Relaxed surfaces of Y3RuSe2 (Immm)

Miller indices refer to the conventional cell with roughly a = 4.0 Å, b = 12.2 Å, c = 5.6 Å. A slab's termination, or an adsorbate's site, needn't be the most stable one. Unless it was free, the lattice is the bulk crystal's, which may come from another functional.

A (010) slab (2 Ru, 4 Se and 6 Y atoms), relaxed in r2SCAN:
12
Lattice="3.9577 0 0 0 5.7287 0 0 0 26.0968" pbc="T T F"
Se 0 0 7.626
Y 0 2.864 8.061
Y 1.979 0 9.734
Ru 1.979 2.864 9.859
Y 0 2.864 11.789
Se 0 0 12.024
Se 1.979 2.864 14.073
Y 1.979 0 14.308
Ru 0 0 16.238
Y 0 2.864 16.363
Y 1.979 0 18.036
Se 1.979 2.864 18.471

A (130) slab (5 Ru, 10 Se and 15 Y atoms), relaxed in r2SCAN:
30
Lattice="5.7287 0 0 -2.8643 8.7121 0 0 0 27.2111" pbc="T T F"
Ru 0 2.744 7.656
Se 2.864 5.624 7.722
Se 0 8.487 7.694
Y 0 5.193 7.83
Y 2.864 2.724 7.935
Y 2.864 8.564 8.231
Y 0 2.662 10.456
Se 0 5.655 10.632
Se 2.864 2.888 10.743
Y 0 8.636 10.709
Y 2.864 5.87 10.839
Ru 2.864 8.597 10.801
Y 0 0.016 13.541
Se 0 3.03 13.522
Y 0 6.015 13.606
Ru 2.864 6.015 13.606
Se 2.864 0.289 13.689
Y 2.864 3.303 13.67
Ru 2.864 3.433 16.41
Y 2.864 6.16 16.373
Se 0 0.431 16.468
Y 0 3.394 16.502
Se 0 6.375 16.579
Y 2.864 0.656 16.755
Y 2.864 3.467 18.98
Y 0 0.595 19.276
Y 0 6.837 19.381
Se 0 3.544 19.518
Se 2.864 6.406 19.489
Ru 2.864 0.574 19.555

A (150) slab (5 Ru, 10 Se and 15 Y atoms), relaxed in r2SCAN:
30
Lattice="5.7287 0 0 -2.8643 11.7709 0 0 0 25.4474" pbc="T T F"
Se 2.864 7.375 7.609
Y 0 7.353 8.167
Ru 0 10.141 8.327
Y 2.864 10.033 8.658
Se 0 1.092 9.017
Y 2.864 0.717 9.182
Se 2.864 3.685 9.716
Y 0 3.829 10.091
Y 2.864 6.548 10.437
Ru 0 6.557 10.608
Y 0 9.321 11.035
Se 2.864 9.488 11.407
Se 2.864 0.419 12.001
Y 0 0.662 12.125
Ru 0 3.327 12.724
Y 2.864 3.327 12.724
Y 0 5.992 13.323
Se 2.864 6.235 13.447
Se 0 8.936 14.041
Y 2.864 9.103 14.412
Ru 0 0.096 14.84
Y 2.864 0.105 15.011
Y 0 2.824 15.356
Se 2.864 2.969 15.732
Y 2.864 5.937 16.266
Se 0 5.561 16.431
Y 0 8.391 16.79
Ru 2.864 8.283 17.12
Y 2.864 11.071 17.281
Se 0 11.05 17.838
